Relaxed structures from a DFT study of MoF6 adsorbed on bare C54-TiSi2(001)

They can include metastable forms and reference structures, such as a clean host or a free molecule. Learned potentials proposed many of the starting structures, and made any amorphous part.

A slab (6 F, 1 Mo, 64 Si and 32 Ti atoms), relaxed in vdW-DF2 with the first 48 atoms held:
103
Lattice="12.8861 0 0 -1.8106 12.8293 0 0 0 27.729" pbc="T T F"
Si 5.096 0.261 5.135
Ti 2.303 0.802 5.135
Si 12.396 1.342 5.135
Si 9.702 1.865 5.135
Ti 6.909 2.405 5.135
Si 4.116 2.946 5.135
Si 1.421 3.468 5.135
Ti 11.515 4.009 5.135
Si 8.722 4.55 5.135
Si 6.028 5.072 5.135
Ti 3.235 5.613 5.135
Si 0.442 6.154 5.135
Si 10.634 6.676 5.135
Ti 7.841 7.217 5.135
Si 5.048 7.757 5.135
Si 2.354 8.28 5.135
Ti -0.44 8.82 5.135
Si 9.654 9.361 5.135
Si 6.959 9.883 5.135
Ti 4.166 10.424 5.135
Si 1.373 10.964 5.135
Si -1.321 11.486 5.135
Ti 8.773 12.027 5.135
Si 5.979 12.568 5.135
Ti 0 0 7.319
Si 10.093 0.541 7.319
Si 7.399 1.063 7.319
Ti 4.606 1.604 7.319
Si 1.813 2.144 7.319
Si 12.005 2.666 7.319
Ti 9.212 3.207 7.319
Si 6.419 3.749 7.319
Si 3.725 4.27 7.319
Ti 0.931 4.811 7.319
Si 11.025 5.352 7.319
Si 8.331 5.873 7.319
Ti 5.538 6.415 7.319
Si 2.745 6.956 7.319
Si 0.05 7.478 7.319
Ti 10.144 8.019 7.319
Si 7.35 8.559 7.319
Si 4.656 9.081 7.319
Ti 1.864 9.622 7.319
Si -0.929 10.163 7.319
Si 9.262 10.685 7.319
Ti 6.469 11.226 7.319
Si 3.677 11.766 7.319
Si 0.982 12.288 7.319
Si 3.634 0.574 9.483
Si 0.908 1.099 9.543
Ti 11.042 1.585 9.535
Si 8.272 2.102 9.502
Si 5.543 2.639 9.475
Si 0.003 3.756 9.54
Si 10.124 4.305 9.533
Si 4.605 5.371 9.48
Si 1.89 5.912 9.515
Ti 11.97 6.446 9.521
Si 6.511 7.452 9.493
Si 0.92 8.533 9.523
Si 11.102 9.053 9.516
Ti 8.309 9.61 9.463
Si 5.555 10.149 9.471
Si 2.784 10.673 9.469
Si 10.123 11.781 9.503
Ti 2.78 3.215 9.552
Ti 7.365 4.801 9.561
Si 9.212 6.985 9.59
Ti 3.723 8.012 9.585
Ti 0.021 11.251 9.556
Si 7.425 12.251 9.575
Ti 4.618 12.82 9.575
Si 10.408 2.984 11.598
Ti 5.075 3.996 11.585
Si 2.308 4.724 11.65
Si -0.288 5.103 11.625
Ti 6.025 8.834 11.62
Si 3.173 9.569 11.626
Si 0.551 9.764 11.638
Ti 10.646 10.434 11.641
Si 5.149 11.28 11.604
Ti 2.284 12.016 11.578
Si 11.498 0.066 11.663
Si 5.776 1.485 11.652
Si 3.242 1.694 11.675
Si 7.811 3.233 11.653
Si 6.961 6.333 11.677
Si 4.41 6.508 11.664
Si 11.377 7.881 11.683
Si -0.578 12.755 11.697
Ti 8.721 0.769 11.847
Ti 0.365 2.487 11.809
Ti 9.743 5.57 11.826
Si 8.762 8.432 11.791
Si 7.896 10.79 11.758
Ti 1.477 7.25 11.866
F 8.454 0.481 13.64
Mo 11.474 4.054 13.666
F 1.769 7.41 13.67
F 0.184 2.637 13.81
F 9.862 5.441 13.833
F 10.334 2.662 14.401
F -0.271 5.396 14.473

A slab (6 F, 1 Mo, 64 Si and 32 Ti atoms), relaxed in optB88-vdW with the first 48 atoms held:
103
Lattice="12.6778 0 0 -1.7814 12.6219 0 0 0 27.2808" pbc="T T F"
Si 5.014 0.257 5.052
Ti 2.265 0.789 5.052
Si 12.195 1.321 5.052
Si 9.545 1.835 5.052
Ti 6.797 2.366 5.052
Si 4.05 2.899 5.052
Si 1.398 3.412 5.052
Ti 11.329 3.945 5.052
Si 8.581 4.476 5.052
Si 5.93 4.99 5.052
Ti 3.183 5.522 5.052
Si 0.434 6.054 5.052
Si 10.462 6.568 5.052
Ti 7.714 7.1 5.052
Si 4.966 7.632 5.052
Si 2.316 8.146 5.052
Ti -0.433 8.677 5.052
Si 9.498 9.21 5.052
Si 6.847 9.723 5.052
Ti 4.099 10.256 5.052
Si 1.351 10.787 5.052
Si -1.299 11.3 5.052
Ti 8.631 11.833 5.052
Si 5.883 12.365 5.052
Ti 0 0 7.201
Si 9.93 0.532 7.201
Si 7.279 1.046 7.201
Ti 4.532 1.578 7.201
Si 1.783 2.11 7.201
Si 11.811 2.623 7.201
Ti 9.063 3.156 7.201
Si 6.315 3.688 7.201
Si 3.665 4.201 7.201
Ti 0.916 4.733 7.201
Si 10.847 5.265 7.201
Si 8.196 5.779 7.201
Ti 5.448 6.311 7.201
Si 2.701 6.843 7.201
Si 0.049 7.357 7.201
Ti 9.98 7.889 7.201
Si 7.231 8.421 7.201
Si 4.581 8.934 7.201
Ti 1.834 9.466 7.201
Si -0.914 9.999 7.201
Si 9.113 10.512 7.201
Ti 6.364 11.045 7.201
Si 3.617 11.576 7.201
Si 0.966 12.089 7.201
Si 3.575 0.559 9.344
Si 5.452 2.612 9.334
Si 4.529 5.272 9.336
Si 6.399 7.339 9.346
Ti 8.174 9.452 9.34
Si 5.456 9.983 9.327
Si 2.739 10.521 9.327
Si 0.903 1.077 9.399
Ti 10.867 1.557 9.377
Si 8.134 2.073 9.365
Ti 2.73 3.165 9.394
Si -0.002 3.678 9.385
Si 9.969 4.231 9.381
Ti 7.248 4.725 9.401
Si 1.85 5.812 9.369
Ti 11.778 6.338 9.37
Si 9.061 6.847 9.427
Ti 3.654 7.887 9.417
Si 0.901 8.408 9.379
Si 10.915 8.923 9.367
Ti 0.021 11.068 9.384
Si 9.963 11.584 9.361
Si 7.301 12.074 9.405
Ti 4.545 12.618 9.411
Si 10.264 2.908 11.428
Si -0.303 5.011 11.439
Si 3.13 9.389 11.434
Si 5.076 11.13 11.426
Ti 2.258 11.827 11.45
Si 11.334 0.103 11.484
Si 5.72 1.446 11.461
Si 3.174 1.707 11.49
Si 7.694 3.238 11.49
Ti 4.993 3.939 11.451
Si 2.274 4.624 11.486
Si 6.833 6.199 11.488
Si 4.272 6.427 11.463
Si 11.263 7.755 11.49
Ti 5.922 8.687 11.468
Si 0.522 9.671 11.472
Ti 10.455 10.26 11.499
Si 7.725 10.709 11.523
Si -0.514 12.483 11.523
Si 8.645 8.195 11.566
Ti 8.558 0.741 11.692
Ti 0.367 2.443 11.65
Ti 9.592 5.465 11.658
Ti 1.438 7.141 11.693
F 8.285 0.507 13.462
Mo 11.309 3.964 13.454
F 1.72 7.323 13.468
F 0.194 2.589 13.625
F 9.741 5.323 13.638
F 10.178 2.594 14.158
F -0.234 5.304 14.199

A slab (64 Si and 32 Ti atoms), relaxed in rev-vdW-DF2 with the first 48 atoms held:
96
Lattice="12.6175 0 0 -1.7729 12.5619 0 0 0 27.1512" pbc="T T F"
Si 4.99 0.255 5.028
Ti 2.255 0.785 5.028
Si 12.138 1.314 5.028
Si 9.5 1.826 5.028
Ti 6.765 2.355 5.028
Si 4.03 2.885 5.028
Si 1.392 3.396 5.028
Ti 11.275 3.926 5.028
Si 8.541 4.455 5.028
Si 5.902 4.967 5.028
Ti 3.168 5.496 5.028
Si 0.432 6.026 5.028
Si 10.412 6.536 5.028
Ti 7.678 7.066 5.028
Si 4.942 7.595 5.028
Si 2.305 8.107 5.028
Ti -0.43 8.636 5.028
Si 9.453 9.166 5.028
Si 6.814 9.677 5.028
Ti 4.08 10.207 5.028
Si 1.344 10.736 5.028
Si -1.293 11.247 5.028
Ti 8.59 11.777 5.028
Si 5.855 12.306 5.028
Ti 0 0 7.167
Si 9.883 0.53 7.167
Si 7.244 1.041 7.167
Ti 4.51 1.571 7.167
Si 1.775 2.1 7.167
Si 11.755 2.611 7.167
Ti 9.02 3.141 7.167
Si 6.285 3.67 7.167
Si 3.647 4.181 7.167
Ti 0.912 4.71 7.167
Si 10.795 5.24 7.167
Si 8.157 5.751 7.167
Ti 5.422 6.281 7.167
Si 2.688 6.811 7.167
Si 0.049 7.322 7.167
Ti 9.932 7.852 7.167
Si 7.197 8.381 7.167
Si 4.559 8.892 7.167
Ti 1.825 9.421 7.167
Si -0.91 9.951 7.167
Si 9.069 10.462 7.167
Ti 6.334 10.992 7.167
Si 3.6 11.521 7.167
Si 0.961 12.032 7.167
Si 3.594 0.52 9.309
Si 0.923 1.032 9.306
Si 8.047 2.068 9.331
Si -0.053 3.67 9.345
Si 9.981 4.227 9.323
Si 4.52 5.226 9.326
Si 1.838 5.759 9.299
Si 8.977 6.865 9.346
Si 6.335 7.328 9.311
Ti 3.62 7.85 9.342
Si 0.894 8.393 9.303
Si 10.852 8.903 9.322
Ti 8.123 9.431 9.292
Si 5.392 9.984 9.334
Si 2.755 10.463 9.308
Ti 0.024 10.987 9.33
Si 9.903 11.552 9.321
Si 7.279 12.009 9.32
Ti 4.551 12.546 9.303
Ti 10.801 1.597 9.374
Si 5.487 2.564 9.396
Ti 2.703 3.138 9.384
Ti 7.243 4.684 9.44
Ti 11.725 6.296 9.368
Si 9.332 3.023 11.333
Si 11.389 0.213 11.435
Si 3.287 1.679 11.449
Ti 0.575 2.361 11.437
Si 2.09 4.623 11.447
Ti 1.367 7.088 11.414
Ti 5.828 8.688 11.44
Si 3.117 9.253 11.425
Si 0.498 9.576 11.436
Ti 10.423 10.25 11.446
Ti 2.195 11.732 11.449
Si -0.45 12.393 11.429
Ti 8.523 0.618 11.472
Ti 4.888 3.892 11.467
Si -0.52 4.784 11.483
Ti 9.458 5.601 11.491
Si 6.729 6.277 11.511
Si 4.085 6.419 11.45
Si 11.23 7.725 11.456
Si 8.594 8.241 11.521
Si 7.709 10.681 11.473
Si 4.852 11.28 11.514
Si 5.866 1.148 11.598
Si 7.329 4.096 12.151

A slab (64 Si and 32 Ti atoms), relaxed in vdW-DF2 with the first 48 atoms held:
96
Lattice="12.8861 0 0 -1.8106 12.8293 0 0 0 27.729" pbc="T T F"
Si 5.096 0.261 5.135
Ti 2.303 0.802 5.135
Si 12.396 1.342 5.135
Si 9.702 1.865 5.135
Ti 6.909 2.405 5.135
Si 4.116 2.946 5.135
Si 1.421 3.468 5.135
Ti 11.515 4.009 5.135
Si 8.722 4.55 5.135
Si 6.028 5.072 5.135
Ti 3.235 5.613 5.135
Si 0.442 6.154 5.135
Si 10.634 6.676 5.135
Ti 7.841 7.217 5.135
Si 5.048 7.757 5.135
Si 2.354 8.28 5.135
Ti -0.44 8.82 5.135
Si 9.654 9.361 5.135
Si 6.959 9.883 5.135
Ti 4.166 10.424 5.135
Si 1.373 10.964 5.135
Si -1.321 11.486 5.135
Ti 8.773 12.027 5.135
Si 5.979 12.568 5.135
Ti 0 0 7.319
Si 10.093 0.541 7.319
Si 7.399 1.063 7.319
Ti 4.606 1.604 7.319
Si 1.813 2.144 7.319
Si 12.005 2.666 7.319
Ti 9.212 3.207 7.319
Si 6.419 3.749 7.319
Si 3.725 4.27 7.319
Ti 0.931 4.811 7.319
Si 11.025 5.352 7.319
Si 8.331 5.873 7.319
Ti 5.538 6.415 7.319
Si 2.745 6.956 7.319
Si 0.05 7.478 7.319
Ti 10.144 8.019 7.319
Si 7.35 8.559 7.319
Si 4.656 9.081 7.319
Ti 1.864 9.622 7.319
Si -0.929 10.163 7.319
Si 9.262 10.685 7.319
Ti 6.469 11.226 7.319
Si 3.677 11.766 7.319
Si 0.982 12.288 7.319
Si 3.681 0.603 9.501
Si 0.95 1.023 9.451
Ti 11.053 1.612 9.543
Si 8.213 2.152 9.484
Ti 2.725 3.219 9.534
Si -0.132 3.749 9.53
Si 1.934 5.879 9.526
Si 9.2 6.983 9.52
Si 6.481 7.42 9.48
Si 0.909 8.568 9.494
Si 11.089 9.041 9.496
Ti 8.295 9.649 9.54
Si 5.529 10.192 9.472
Si 2.791 10.676 9.484
Ti 0.029 11.209 9.515
Si 10.124 11.823 9.492
Si 7.403 12.305 9.483
Ti 4.631 12.814 9.534
Si 5.611 2.641 9.569
Si 10.254 4.3 9.593
Ti 7.394 4.777 9.642
Si 4.54 5.323 9.564
Ti -0.888 6.396 9.649
Ti 3.712 8.014 9.572
Ti 0.564 2.3 11.549
Si 9.282 3.141 11.544
Ti 5.971 8.829 11.528
Ti 8.535 0.699 11.622
Si 0.953 4.788 11.557
Si 8.774 8.228 11.642
Ti 10.57 10.458 11.552
Ti 2.271 12.043 11.576
Si -0.464 12.636 11.621
Si 11.685 0.209 11.698
Si 3.363 1.824 11.668
Ti 5.106 3.985 11.704
Ti 9.627 5.736 11.718
Si 4.127 6.463 11.739
Ti 1.449 7.31 11.68
Si 3.24 9.589 11.673
Si 0.604 9.79 11.656
Si 7.808 11.174 11.65
Si 5.109 11.301 11.687
Si 5.833 1.366 11.753
Si 6.759 6.417 11.768
Si 11.578 8.088 11.818
Si 7.492 4.377 12.635
Si -0.803 5.986 12.678

A slab (64 Si and 32 Ti atoms), relaxed in optB88-vdW with the first 48 atoms held:
96
Lattice="12.6778 0 0 -1.7814 12.6219 0 0 0 27.2808" pbc="T T F"
Si 5.014 0.257 5.052
Ti 2.265 0.789 5.052
Si 12.195 1.321 5.052
Si 9.545 1.835 5.052
Ti 6.797 2.366 5.052
Si 4.05 2.899 5.052
Si 1.398 3.412 5.052
Ti 11.329 3.945 5.052
Si 8.581 4.476 5.052
Si 5.93 4.99 5.052
Ti 3.183 5.522 5.052
Si 0.434 6.054 5.052
Si 10.462 6.568 5.052
Ti 7.714 7.1 5.052
Si 4.966 7.632 5.052
Si 2.316 8.146 5.052
Ti -0.433 8.677 5.052
Si 9.498 9.21 5.052
Si 6.847 9.723 5.052
Ti 4.099 10.256 5.052
Si 1.351 10.787 5.052
Si -1.299 11.3 5.052
Ti 8.631 11.833 5.052
Si 5.883 12.365 5.052
Ti 0 0 7.201
Si 9.93 0.532 7.201
Si 7.279 1.046 7.201
Ti 4.532 1.578 7.201
Si 1.783 2.11 7.201
Si 11.811 2.623 7.201
Ti 9.063 3.156 7.201
Si 6.315 3.688 7.201
Si 3.665 4.201 7.201
Ti 0.916 4.733 7.201
Si 10.847 5.265 7.201
Si 8.196 5.779 7.201
Ti 5.448 6.311 7.201
Si 2.701 6.843 7.201
Si 0.049 7.357 7.201
Ti 9.98 7.889 7.201
Si 7.231 8.421 7.201
Si 4.581 8.934 7.201
Ti 1.834 9.466 7.201
Si -0.914 9.999 7.201
Si 9.113 10.512 7.201
Ti 6.364 11.045 7.201
Si 3.617 11.576 7.201
Si 0.966 12.089 7.201
Si 3.612 0.533 9.347
Si 0.922 1.045 9.338
Si 1.849 5.777 9.333
Si 0.904 8.431 9.334
Ti 8.163 9.477 9.322
Si 2.763 10.518 9.341
Ti 4.574 12.605 9.341
Ti 10.849 1.605 9.409
Si 8.075 2.074 9.369
Si 5.522 2.568 9.442
Ti 2.717 3.153 9.427
Si -0.068 3.69 9.384
Si 10.025 4.236 9.379
Si 4.554 5.241 9.368
Ti 11.779 6.325 9.414
Si 9.018 6.903 9.389
Si 6.363 7.363 9.354
Ti 3.637 7.886 9.399
Si 10.902 8.941 9.363
Si 5.416 10.043 9.37
Ti 0.023 11.04 9.384
Si 9.949 11.619 9.363
Si 7.315 12.056 9.362
Ti 7.278 4.705 9.5
Si 9.226 3.053 11.368
Ti 1.389 7.117 11.43
Si 11.446 0.225 11.481
Ti 8.558 0.593 11.506
Si 3.322 1.686 11.496
Ti 0.581 2.382 11.465
Ti 4.913 3.897 11.509
Si 2.072 4.653 11.495
Si -0.524 4.791 11.534
Ti 9.514 5.638 11.533
Si 4.119 6.404 11.494
Si 11.283 7.774 11.508
Ti 5.856 8.757 11.467
Si 3.128 9.34 11.461
Si 0.513 9.573 11.479
Ti 10.492 10.31 11.473
Si 7.79 10.69 11.545
Ti 2.171 11.789 11.472
Si -0.473 12.495 11.466
Si 6.785 6.374 11.577
Si 8.639 8.307 11.584
Si 4.83 11.365 11.597
Si 5.891 1.105 11.689
Si 7.335 4.224 12.29
